Relaxed structures from a DFT study of an O vacancy near the interface of Hf0.5Zr0.5O2/SiO2 on Si(001)

They can include metastable forms and reference structures, such as a clean host or a free molecule. Learned potentials proposed many of the starting structures, and made any amorphous part.

A periodic cell (H4Hf17O129Si122Zr16), relaxed in HSE06:
288
Lattice="10.8885 0 0 0 10.8885 0 1.0861 -0.355 38.0228" pbc="T T T"
O 2.862 2.707 0.167
O 8.328 8.099 0.226
Si 4.037 3.833 0.301
Si 9.47 9.252 0.276
Si 1.6 1.711 0.426
Si 2.014 7.04 0.381
Si 4.114 9.376 0.444
Si 7.21 6.958 0.51
Si 7.513 1.784 0.584
Si 9.182 3.556 0.631
Si 2.832 0.037 1.633
Si 0.25 8.131 1.553
Si 8.486 0.001 1.724
Si 5.677 2.763 1.669
Si 3.03 5.446 1.725
Si 8.312 5.369 1.812
Si 5.64 8.175 1.761
Si 0.107 2.74 1.865
Si 4.276 1.361 2.992
Si 9.793 6.777 3.006
Si 1.535 9.512 3.011
Si 1.565 4.139 3.078
Si 4.346 6.78 3.14
Si 7.041 9.554 3.061
Si 9.787 1.273 3.205
Si 6.931 4.086 3.169
Si 5.634 0.008 4.394
Si 2.933 2.721 4.386
Si 8.352 2.688 4.448
Si 0.219 5.469 4.448
Si 8.412 8.146 4.378
Si 2.917 8.169 4.396
Si 5.65 5.445 4.546
Si 0.26 10.815 4.505
Si 6.983 1.345 5.792
Si 1.612 1.352 5.797
Si 4.257 4.058 5.813
Si 9.737 4.072 5.783
Si 1.572 6.825 5.791
Si 7.065 6.815 5.812
Si 4.29 9.523 5.773
Si 9.74 9.475 5.807
Si 8.366 -0.021 7.117
Si 0.218 2.707 7.136
Si 2.918 5.451 7.139
Si 5.668 8.169 7.142
Si 2.955 -0.003 7.17
Si 5.635 2.703 7.154
Si 8.398 5.429 7.173
Si 0.21 8.136 7.176
Si 9.723 1.338 8.48
Si 4.312 1.352 8.548
Si 1.572 4.091 8.491
Si 7.002 4.06 8.503
Si 4.299 6.79 8.497
Si 1.575 9.507 8.511
Si 7.032 9.529 8.505
Si 9.75 6.786 8.553
Si 11.06 -0.042 9.839
Si 5.697 -0.013 9.884
Si 8.352 2.681 9.852
Si 2.943 2.759 9.856
Si 5.649 5.423 9.863
Si 11.12 5.418 9.887
Si 2.958 8.159 9.867
Si 8.371 8.169 9.883
Si 1.549 1.355 11.104
Si 9.707 4.052 11.181
Si 1.599 6.798 11.23
Si 6.986 6.807 11.213
Si 4.357 9.5 11.226
Si 7.036 1.326 11.288
Si 4.313 4.086 11.276
Si 9.712 9.523 11.282
Si 2.973 0.064 12.42
Si 11.029 2.616 12.472
Si 8.38 5.464 12.515
Si 5.679 2.7 12.635
Si 2.974 5.494 12.628
Si 11.122 8.155 12.584
Si 8.334 -0.057 12.72
Si 5.675 8.129 12.666
Si 1.52 4.016 13.705
Si 1.677 9.581 13.766
Si 4.289 1.299 13.94
Si 7.06 4.119 13.915
Si 9.739 6.793 13.924
Si 9.749 1.303 14.014
Si 4.268 6.856 14.121
Si 7.006 9.448 14.158
Si 2.624 2.51 15.065
Si 10.93 5.155 15.067
Si 0.569 0.164 15.187
Si 8.665 3 15.222
Si 3.295 8.751 15.243
Si 5.106 10.379 15.237
Si 5.936 5.667 15.295
Si 8.25 7.821 15.46
O 1.58 1.374 15.594
O 9.829 4.074 15.683
O 7.071 6.74 15.765
H 0.837 5.778 16.147
O 3.033 3.337 16.398
H 5.386 -0.084 16.639
O 7.909 2.435 16.56
O 11.237 10.252 16.601
O 5.419 5.027 16.691
O 2.526 8.665 16.721
O 8.936 8.078 16.939
Si 1.314 9.361 17.571
Si 2.664 3.354 17.97
O 10.088 5.92 17.983
Si 7.684 2.955 18.091
O 1.144 3.997 18.146
Si 5.599 4.355 18.148
Si 9.814 7.502 18.188
O 11.247 8.242 18.23
O 2.656 1.854 18.546
O 9.193 3.537 18.507
O 4.037 4.007 18.604
Si 10.532 4.501 18.65
O 1.974 10.238 18.758
O 7.283 1.706 19.04
O 6.091 5.429 19.274
Si 2.066 0.759 19.555
O 9.027 7.745 19.615
O 0.571 1.274 19.933
O 6.621 10.19 19.996
O 10.727 4.766 20.223
Si 7.469 0.676 20.27
O 9.074 0.396 20.381
Si 6.396 5.222 20.847
O 2.941 0.635 20.901
Si 10.353 1.081 21.066
O 7.832 4.608 21.224
Si 9.218 8.032 21.205
Hf 5.999 8.873 21.311
O 5.283 4.214 21.488
O 6.345 6.726 21.469
O 10.393 8.999 21.543
O 7.063 1.282 21.7
O 3.266 5.815 21.71
O 10.036 2.466 21.916
Zr 9.756 4.521 21.855
O 4.156 8.297 21.933
O 7.867 8.615 22.005
O 9.358 6.652 22.098
O 2.862 3.204 22.221
Si 3.896 4.426 22.249
O 1.563 7.743 22.179
O 10.941 0.308 22.369
Si 3.028 7.242 22.413
O 5.43 10.311 22.621
Hf 3.146 1.094 22.813
Zr 0.683 9.272 23.131
O 11.303 4.85 23.193
Zr 7.59 6.676 23.333
O 2.572 10.021 23.304
Hf 6.582 0.903 23.586
O 4.892 1.982 23.624
O 1.574 1.861 23.735
O 3.843 4.656 23.901
O 6.474 5.072 23.867
Hf 10.427 1.589 23.979
O 8.407 2.027 24.047
O 8.867 4.919 23.978
O 3.345 7.259 24.084
O 5.885 7.654 24.075
Hf 1.85 3.868 24.224
Zr 4.439 9.243 24.159
O 11.468 7.877 24.698
O 10.634 -0.211 24.793
Zr 10.427 6.074 24.781
O 8.708 7.479 24.822
O 6.233 10.2 24.946
Hf 5.047 5.978 25.037
O 3.707 0.371 25.111
Zr 7.513 3.668 25.067
O 11.007 3.107 25.304
O 1.385 5.524 25.504
O 6.577 1.728 25.581
Zr 4.545 2.239 25.781
O 2.707 3.044 25.942
O 5.589 4.068 25.973
Hf 2.149 7.36 26.056
O 3.704 8.811 26.069
O 6.698 6.311 26.382
O 3.761 6.087 26.561
O 8.623 9.785 26.581
O 9.786 6.04 26.657
Zr 6.826 -0.221 26.817
Hf 8.301 7.613 26.835
Hf 10.534 10.476 26.835
O 1.465 0.813 26.921
O 1.268 9.154 26.927
O 7.987 3.785 26.968
Zr 3.023 10.505 26.963
O 9.941 1.503 27.119
Hf 0.926 2.751 27.208
O 4.712 0.913 27.395
O 6.527 8.832 27.628
Zr 6.496 4.954 27.947
O 1.898 6.911 28.103
O 9.959 7.95 28.106
O 7.275 1.171 28.237
O 10.388 3.955 28.261
O 2.247 3.794 28.383
Hf 8.874 2.54 28.455
O 4.915 3.678 28.497
Zr 3.348 5.507 28.55
O 8.021 6.202 28.603
Hf 9.954 5.896 28.818
O 5.201 6.426 28.911
O 2.771 9.734 28.945
O 10.618 10.361 28.928
Zr 11.707 8.543 29.049
Zr 5.609 1.911 29.267
O 0.915 1.896 29.435
O 7.295 3.492 29.48
Hf 5.778 8.354 29.461
O 5.407 10.486 29.701
O 3.739 1.525 29.96
O 11.069 6.96 30.19
O 9.254 1.896 30.338
Hf 2.36 2.987 30.274
O 2.906 5.116 30.438
O 7.378 8.227 30.462
Hf 3.613 10.383 30.586
Zr 10.886 0.512 30.653
O 9.551 4.679 30.829
O 4.424 8.5 30.973
O 0.897 9.382 30.964
O 5.848 2.526 31.33
Zr 7.923 3.27 31.484
O 1.971 0.873 31.677
O 1.064 3.71 31.727
Si 10.589 4.519 32.044
Si 7.722 8.438 32.022
O 3.51 3.399 32.14
O 7.088 4.964 32.177
Hf 11.17 7.885 32.223
O 2.41 7.234 32.338
O 9.183 7.884 32.278
O 9.889 0.139 32.366
O 7.478 9.986 32.39
Zr 2.522 5.205 32.546
Si 4.832 2.62 32.601
O 7.819 1.737 32.715
O 11.24 5.836 32.697
O 3.226 9.862 32.77
O 6.527 7.628 32.858
Si 8.418 0.276 33.01
O 4.266 1.141 32.978
O 4.755 5.986 33.044
Hf 4.072 7.979 33.036
Si 2.758 0.495 33.069
O 9.798 3.613 33.168
Si 6.399 5.978 33.194
O 5.43 3.33 33.941
O 11.194 8.725 34.022
O 1.936 0.796 34.39
O 2.453 5.245 34.5
O 8.265 0.088 34.63
O 7.206 5.864 34.605
Si 10.006 3.45 34.825
O 3.431 7.655 34.898
O 11.528 2.892 35.179
O 8.816 2.514 35.344
O 9.278 7.468 35.346
O 3.496 2.539 35.43
O 9.646 4.917 35.387
Si 1.969 1.953 35.536
Si 5.119 2.803 35.468
Si 2.466 6.494 35.528
Si 10.767 8.15 35.456
Si 7.827 1.26 35.65
O 6.218 1.589 35.604
Si 8.501 6.069 35.575
O 11.848 7.008 35.824
O 5.441 3.795 36.722
O 10.811 9.223 36.705
O 1.885 1.253 36.996
O 2.894 5.916 36.986
O 7.878 6.002 37.072
O 8.165 0.804 37.151
H 10.743 3.617 37.32
H 5.851 9.594 37.259
O 4.115 7.893 37.993

A periodic cell (H8Hf34O259Si244Zr32, charge +2), relaxed in HSE06:
577
Lattice="10.8885 10.8885 0 -10.8885 10.8885 0 1.0861 -0.355 38.0228" pbc="T T T"
O -2.562 8.11 0.222
O -8.031 13.611 0.159
O 2.856 13.612 0.159
O -2.563 18.999 0.221
Si -1.421 9.264 0.277
Si -6.855 14.735 0.296
Si 4.033 14.735 0.295
Si -1.421 20.152 0.275
Si 1.598 1.725 0.42
Si 2.013 7.053 0.385
Si -6.778 9.389 0.44
Si 4.112 9.389 0.443
Si 1.598 12.613 0.42
Si 2.012 17.941 0.382
Si -3.678 6.968 0.507
Si -3.679 17.857 0.507
Si -1.707 3.571 0.628
Si -3.379 12.683 0.586
Si 7.51 12.683 0.585
Si -1.708 14.459 0.627
Si 0.249 8.146 1.558
Si -8.058 10.942 1.631
Si 2.83 10.942 1.633
Si 0.248 19.033 1.556
Si 3.029 5.457 1.727
Si -2.406 10.902 1.726
Si 8.483 10.901 1.724
Si -5.215 13.666 1.67
Si 5.674 13.666 1.669
Si 3.028 16.346 1.726
Si -2.574 5.382 1.814
Si -5.249 8.189 1.756
Si 5.64 8.187 1.759
Si -2.574 16.271 1.813
Si 0.106 2.757 1.861
Si 0.105 13.645 1.861
Si -1.097 6.792 3.007
Si -9.358 9.533 3.007
Si 1.53 9.533 3.01
Si -6.616 12.266 2.989
Si 4.273 12.266 2.989
Si -1.098 17.68 3.006
Si 1.562 4.154 3.076
Si -6.546 6.798 3.134
Si 4.344 6.796 3.137
Si -3.853 9.569 3.057
Si 7.037 9.567 3.058
Si 1.561 15.044 3.075
Si -1.102 1.29 3.199
Si -3.963 4.105 3.167
Si -1.104 12.18 3.201
Si -3.963 14.994 3.167
Si -2.537 2.705 4.443
Si 0.216 5.486 4.449
Si -7.976 8.19 4.393
Si -2.481 8.163 4.379
Si 2.914 8.188 4.395
Si -5.258 10.914 4.393
Si 5.631 10.913 4.392
Si -7.958 13.627 4.389
Si -2.54 13.596 4.447
Si 2.929 13.627 4.386
Si 0.214 16.375 4.449
Si -2.48 19.05 4.381
Si -5.245 5.466 4.544
Si -10.63 10.834 4.504
Si 0.257 10.835 4.505
Si -5.243 16.351 4.547
Si -1.155 4.089 5.779
Si 4.255 4.078 5.815
Si -3.831 6.835 5.81
Si 1.569 6.842 5.789
Si -6.604 9.543 5.769
Si -1.152 9.496 5.805
Si 4.287 9.542 5.769
Si 6.984 12.249 5.787
Si -9.281 12.258 5.796
Si -3.909 12.252 5.79
Si 1.606 12.26 5.795
Si -1.157 14.981 5.782
Si 4.252 14.969 5.811
Si -3.83 17.72 5.814
Si 1.567 17.734 5.788
Si -1.15 20.383 5.804
Si 0.215 2.727 7.139
Si 2.914 5.472 7.144
Si -5.227 8.192 7.143
Si 5.662 8.188 7.146
Si -2.526 10.888 7.121
Si 8.364 10.882 7.12
Si 0.212 13.617 7.139
Si 5.64 13.617 7.145
Si 2.908 16.36 7.141
Si -2.495 5.449 7.169
Si 0.207 8.157 7.174
Si -7.937 10.905 7.172
Si 2.952 10.906 7.167
Si -5.254 13.613 7.158
Si -2.496 16.337 7.179
Si 0.208 19.047 7.178
Si -1.17 1.357 8.479
Si -3.886 4.082 8.502
Si 1.567 4.112 8.496
Si -6.597 6.81 8.492
Si -1.145 6.804 8.544
Si 4.294 6.811 8.502
Si -9.317 9.53 8.513
Si 1.57 9.53 8.507
Si 7.029 9.542 8.509
Si -3.865 9.551 8.507
Si -6.581 12.263 8.546
Si -1.173 12.252 8.482
Si 4.316 12.269 8.529
Si -3.889 14.968 8.511
Si 1.555 15.007 8.497
Si -1.145 17.699 8.552
Si 0.169 10.873 9.836
Si 11.056 10.872 9.843
Si 2.947 13.673 9.838
Si 2.945 2.783 9.862
Si -5.244 5.447 9.861
Si 0.222 5.444 9.889
Si 5.646 5.445 9.872
Si -7.936 8.174 9.868
Si -2.521 8.185 9.879
Si 2.95 8.185 9.869
Si 8.365 8.18 9.898
Si -5.195 10.906 9.89
Si 5.694 10.909 9.872
Si -2.54 13.592 9.869
Si 8.354 13.595 9.856
Si 0.207 16.331 9.902
Si 1.55 1.378 11.106
Si 1.561 12.273 11.081
Si -1.179 4.072 11.191
Si -3.908 6.826 11.21
Si 1.586 6.824 11.232
Si 6.984 6.813 11.233
Si -6.536 9.52 11.215
Si 4.352 9.542 11.208
Si -1.208 14.974 11.212
Si 1.583 17.712 11.234
Si 4.316 4.106 11.286
Si -1.184 9.543 11.27
Si 9.708 9.547 11.283
Si -3.861 12.243 11.306
Si 7.033 12.243 11.283
Si 4.305 15.001 11.269
Si -7.924 10.961 12.416
Si 2.965 10.984 12.415
Si 0.173 13.543 12.444
Si 0.174 2.662 12.486
Si -2.52 5.482 12.525
Si 2.97 5.525 12.62
Si 0.221 8.188 12.585
Si 5.675 8.185 12.635
Si 5.658 13.603 12.634
Si -2.563 16.344 12.593
Si 2.955 16.396 12.625
Si 0.215 19.063 12.597
Si -5.205 8.167 12.659
Si -2.556 10.841 12.716
Si 8.33 10.863 12.717
Si -5.209 13.62 12.673
Si 1.557 4.048 13.746
Si 1.513 14.937 13.735
Si -9.227 9.605 13.77
Si 1.667 9.618 13.762
Si -3.863 4.131 13.93
Si -1.163 6.818 13.922
Si -6.602 12.187 13.927
Si -1.102 12.213 13.935
Si -1.172 17.708 13.937
Si 4.274 12.217 13.95
Si 9.771 12.214 13.995
Si 4.252 6.936 14.062
Si 6.996 9.487 14.145
Si -3.888 15.008 14.059
Si 4.234 17.803 14.081
Si -3.882 9.463 14.178
Si 2.662 2.511 15.088
Si 0.064 5.213 15.068
Si 2.611 13.419 15.092
Si 0.015 16.072 15.086
Si 0.584 0.199 15.205
Si -2.169 3.065 15.157
Si -4.99 5.733 15.238
Si 3.282 8.793 15.231
Si 5.1 10.411 15.236
Si 0.559 11.088 15.178
Si -2.171 13.84 15.206
Si 5.851 5.79 15.334
Si -7.61 8.789 15.25
Si -5.783 10.403 15.251
Si -2.657 7.808 15.481
Si 8.232 7.869 15.458
O 1.57 1.423 15.638
O 1.566 12.293 15.644
O -1.05 4.131 15.694
O -1.072 14.972 15.69
O -3.853 6.731 15.842
O 7.068 6.782 15.778
H 0.82 5.854 16.165
H 0.798 16.703 16.173
O 3.164 3.281 16.431
O -2.677 13.027 16.537
O 3.008 14.22 16.479
O 0.316 10.268 16.581
H 5.389 10.839 16.638
O 8.036 13.377 16.613
O 0.341 21.174 16.62
O 2.517 8.7 16.712
H -5.51 10.833 16.652
O 5.251 15.971 16.669
O 2.506 19.544 16.728
O 5.119 5.469 16.757
O -1.991 19.063 16.941
O -1.939 8.034 16.952
Si 1.315 9.419 17.552
Si 1.298 20.254 17.577
O -4.427 14.422 17.793
Si 2.731 3.36 17.98
Si -3.078 13.571 18.004
Si 2.366 14.306 17.953
O 0.857 14.839 18.001
O -0.964 16.846 17.977
O 1.273 4.091 18.116
O -0.758 5.924 18.072
Si 8.389 13.448 18.131
Si -5.511 15.558 18.125
Si -1.044 7.53 18.212
O 0.376 8.294 18.248
Si 4.895 15.765 18.159
Si -1.14 18.445 18.186
O 0.327 19.132 18.22
O -1.785 14.395 18.549
O -1.264 3.378 18.587
O -8.189 12.771 18.595
Si -0.538 15.429 18.644
O 3.449 15.412 18.641
O 3.934 4.18 18.683
Si -0.11 4.607 18.749
O -8.909 10.247 18.75
O 2.001 10.359 18.681
O 2.652 12.935 18.716
O -3.517 12.395 18.995
O 7.39 12.696 19.071
O 6.067 15.915 19.182
O 6.05 5.557 19.294
O -1.851 7.776 19.616
Si -8.786 11.642 19.57
Si 2.062 11.7 19.593
O -1.904 18.703 19.617
O 0.6 1.269 19.941
O 0.547 12.161 19.94
O -4.256 10.08 20.031
O 6.633 10.252 19.985
O -0.212 15.681 20.192
O 0.002 4.824 20.314
O 9.106 11.339 20.345
Si -3.397 11.45 20.291
Si 7.496 11.575 20.337
O -1.793 11.188 20.451
Si -4.456 5.07 20.839
Si -4.492 16.142 20.846
O -7.925 11.496 20.914
O 2.937 11.511 20.923
Si -0.491 1.084 21.091
O -3.004 4.46 21.07
Si -0.535 11.946 21.097
Si -1.685 8.01 21.215
O -3.058 15.507 21.186
Si -1.682 18.938 21.213
O -4.523 6.619 21.289
Hf 6.002 8.884 21.304
Hf -4.92 8.803 21.358
O 6.368 6.749 21.499
O 5.27 15.021 21.474
O -5.6 15.121 21.471
O -0.489 19.889 21.537
O -0.527 8.965 21.621
O 3.261 5.809 21.71
O -3.833 12.109 21.686
O 7.078 12.218 21.72
O 3.28 16.664 21.695
O -6.78 8.245 21.802
O -0.819 2.469 21.917
Zr -1.097 4.51 21.892
O 4.175 8.287 21.922
O -0.862 13.342 21.92
Zr -1.147 15.403 21.86
O -1.57 6.593 22.041
O -3.041 8.539 22.037
O 7.867 8.661 22.009
O -1.551 17.548 22.084
O 2.885 3.182 22.22
Si 3.901 4.421 22.242
O 1.577 7.752 22.175
O 2.853 14.064 22.228
O 1.537 18.578 22.188
Si 3.892 15.277 22.261
Si 3.039 7.239 22.413
O 0.093 11.189 22.385
O 10.941 11.182 22.387
Si 3.016 18.1 22.387
O -5.501 10.291 22.628
O 5.454 10.307 22.622
Hf -7.719 11.965 22.827
Hf 3.147 11.964 22.856
Zr 0.687 20.129 23.14
O 0.438 4.837 23.206
Zr 0.694 9.258 23.165
O 0.413 15.724 23.183
O -8.314 9.988 23.296
O 2.591 9.999 23.323
Zr -3.271 6.693 23.352
Zr -3.295 17.568 23.353
Hf -4.305 11.761 23.588
Hf 6.587 11.783 23.624
O -5.98 12.859 23.632
O 4.902 12.866 23.632
O 1.586 1.842 23.737
O -4.402 5.073 23.811
O 1.576 12.734 23.765
O 3.851 4.649 23.895
O -2.003 4.902 23.946
O 3.845 15.529 23.899
O -4.405 15.955 23.86
Hf -0.444 1.567 24.021
O -5.009 7.658 23.959
Hf -0.46 12.461 24.002
O -2.483 12.894 24.037
O 8.421 12.897 24.047
O -2.018 15.801 23.965
O 3.36 7.253 24.081
O 5.894 7.651 24.097
O 3.364 18.145 24.053
Hf 1.876 3.846 24.24
Zr 4.455 9.231 24.173
Zr -6.472 9.255 24.185
Hf 1.842 14.745 24.236
O 0.591 7.845 24.711
O 0.589 18.749 24.706
Zr -0.439 6.041 24.816
O -2.157 7.461 24.819
O -0.252 10.656 24.799
O 10.648 10.652 24.804
Zr -0.461 16.946 24.793
O -2.161 18.363 24.828
O -4.654 10.174 24.948
Hf 5.056 5.962 25.039
O 6.239 10.196 24.96
Hf 5.054 16.862 25.005
O -7.178 11.233 25.1
O 3.714 11.266 25.109
Zr -3.374 14.539 25.064
Zr 7.516 14.548 25.053
O 0.133 3.1 25.313
O 0.114 13.992 25.309
O 1.409 5.503 25.52
O 1.394 16.4 25.501
O -4.299 12.59 25.584
O 6.584 12.616 25.584
Zr -6.326 13.109 25.797
Zr 4.548 13.127 25.809
O 2.723 3.022 25.947
O 2.712 13.928 25.948
O 5.602 14.962 25.926
O -5.294 14.935 25.956
Hf 2.169 7.347 26.072
O -7.175 8.791 26.081
O 3.714 8.808 26.072
Hf 2.157 18.231 26.065
O -4.18 6.313 26.332
O 6.715 6.286 26.374
O 3.778 16.962 26.537
O 3.779 6.078 26.565
O -2.26 9.769 26.58
O 8.624 9.774 26.591
O -1.096 6.02 26.668
O -1.093 16.911 26.662
Hf -2.579 7.61 26.85
Hf 8.309 7.599 26.847
Zr 6.822 10.644 26.845
Zr -4.06 10.652 26.828
O 1.471 0.799 26.92
O -2.893 3.782 26.944
O 1.277 9.141 26.929
Hf -0.351 10.462 26.851
Hf 10.534 10.457 26.855
O 1.467 11.69 26.913
O 1.276 20.027 26.932
Zr -7.868 10.487 26.981
Zr 3.023 10.495 26.973
O -2.895 14.655 26.96
O -0.942 1.491 27.112
O -0.946 12.379 27.113
Hf 0.938 2.736 27.233
Hf 0.929 13.626 27.224
O -6.168 11.771 27.391
O 4.723 11.779 27.395
O -4.348 8.81 27.628
O 6.533 8.804 27.63
Zr -4.388 4.95 27.919
Zr -4.379 15.827 27.949
O 1.923 6.909 28.111
O -0.922 7.936 28.108
O 1.917 17.786 28.1
O -0.919 18.826 28.108
O -3.606 12.044 28.24
O 7.285 12.05 28.237
O -0.496 3.947 28.263
O -0.497 14.831 28.264
O 2.26 3.783 28.388
O 4.932 14.535 28.431
O 2.255 14.667 28.386
Hf -2.008 13.413 28.461
Hf 8.879 13.421 28.453
O -5.959 14.541 28.476
Zr 3.357 16.377 28.546
Zr 3.362 5.494 28.562
O -2.873 6.205 28.582
O -2.861 17.082 28.602
Hf -0.939 5.883 28.839
Hf -0.93 16.769 28.834
O -5.674 6.404 28.892
O 5.218 6.404 28.915
O -8.115 9.726 28.949
O 2.772 9.737 28.949
O -0.267 10.348 28.931
O 10.624 10.349 28.933
Zr 0.827 8.531 29.059
Zr 0.826 19.417 29.059
Zr -5.269 12.788 29.277
Zr 5.62 12.794 29.267
O 0.924 1.887 29.423
O 0.919 12.773 29.424
Hf -5.103 8.336 29.466
Hf 5.786 8.335 29.471
O -3.583 14.373 29.477
O 7.3 14.385 29.462
O -5.47 10.47 29.696
O 5.421 10.475 29.691
O -7.14 12.403 29.956
O 3.751 12.412 29.952
O 0.191 6.946 30.189
O 0.198 17.833 30.189
Hf 2.366 2.975 30.284
O -1.625 12.778 30.339
O 9.262 12.787 30.33
Hf 2.36 13.862 30.282
O 2.922 5.1 30.442
O 2.932 15.986 30.431
O -3.503 8.213 30.465
O 7.39 8.219 30.463
Hf -7.261 10.374 30.591
Hf 3.631 10.38 30.587
Zr 0.002 11.391 30.661
Zr 10.893 11.394 30.661
O -1.334 4.687 30.819
O -1.333 15.571 30.822
O -6.459 8.486 30.967
O 4.429 8.493 30.968
O 0.893 9.373 30.967
O 0.896 20.264 30.967
O -5.038 13.417 31.326
O 5.848 13.426 31.318
Zr -2.96 14.158 31.493
Zr 7.924 14.161 31.484
O 1.975 0.872 31.671
O 1.062 3.707 31.719
O 1.977 11.763 31.667
O 1.065 14.601 31.719
Si -0.299 4.52 32.04
Si -3.161 8.429 32.026
Si 7.729 8.431 32.026
Si -0.298 15.41 32.043
O 3.507 3.387 32.146
O 3.506 14.276 32.145
O -3.797 4.964 32.172
Hf 0.286 7.881 32.237
O -3.8 15.849 32.174
Hf 0.288 18.77 32.236
O 2.415 7.228 32.337
O -1.7 7.872 32.278
O 2.417 18.116 32.335
O -1.698 18.763 32.277
O -3.403 9.979 32.387
O 7.484 9.98 32.388
O -0.997 11.025 32.368
O 9.889 11.031 32.363
Zr 2.527 5.199 32.556
Si -6.052 13.503 32.602
Si 4.836 13.505 32.597
Zr 2.529 16.089 32.551
O 0.356 5.831 32.698
O -3.071 12.618 32.708
O 7.813 12.62 32.699
O 0.356 16.722 32.7
O -7.66 9.857 32.759
O 3.226 9.859 32.758
O -4.362 7.623 32.858
O 6.529 7.622 32.855
O 4.756 5.982 33.044
Hf -6.811 7.973 33.042
Hf 4.074 7.975 33.043
Si -2.47 11.159 33.014
Si 8.416 11.163 33.01
O -6.614 12.018 32.965
O 4.277 12.018 32.957
O 4.757 16.869 33.043
Si -8.125 11.38 33.066
Si 2.764 11.382 33.062
O -1.099 3.613 33.155
Si -4.487 5.973 33.195
Si 6.401 5.973 33.195
O -1.096 14.501 33.158
O -5.454 14.216 33.938
O 5.435 14.216 33.934
O 0.306 8.73 34.023
O 0.308 19.62 34.023
O 1.94 0.795 34.384
O 1.941 11.687 34.381
O 2.454 5.247 34.505
O 2.456 16.135 34.5
O -3.681 5.86 34.604
O -2.627 10.976 34.631
O 8.262 10.982 34.628
O -3.681 16.75 34.604
Si -0.884 3.451 34.817
Si -0.884 14.339 34.82
O 3.43 7.656 34.898
O 3.432 18.543 34.896
O 0.637 2.892 35.164
O 0.639 13.781 35.167
O -1.612 7.472 35.342
O -2.076 13.403 35.334
O 8.811 13.407 35.333
O -1.611 18.36 35.341
O 3.495 2.542 35.419
O -1.239 4.92 35.375
O 3.496 13.431 35.417
O -1.242 15.806 35.378
Si 1.969 1.955 35.529
Si 2.464 6.498 35.533
Si -0.124 8.156 35.46
Si 1.97 12.844 35.529
Si -5.769 13.694 35.467
Si 5.12 13.695 35.465
Si 2.464 17.384 35.53
Si -0.123 19.043 35.458
Si -2.385 6.07 35.573
Si 7.825 12.154 35.65
O -4.673 12.48 35.604
O 6.215 12.481 35.602
Si -2.386 16.959 35.573
Si -3.064 12.151 35.651
O 0.956 7.012 35.82
O 0.957 17.898 35.816
O -0.077 9.231 36.705
O -5.449 14.692 36.716
O 5.44 14.692 36.715
O -0.075 20.117 36.704
O 1.884 1.26 36.989
O 2.89 5.926 36.991
O 1.886 12.148 36.988
O 2.89 16.813 36.988
O -3.005 6.003 37.07
O -3.007 16.894 37.07
O -2.725 11.701 37.153
O 8.165 11.703 37.151
H -0.148 3.638 37.317
H -5.044 9.608 37.253
H 5.847 9.608 37.257
H -0.148 14.525 37.316
O -6.778 7.906 37.99
O 4.112 7.907 37.992
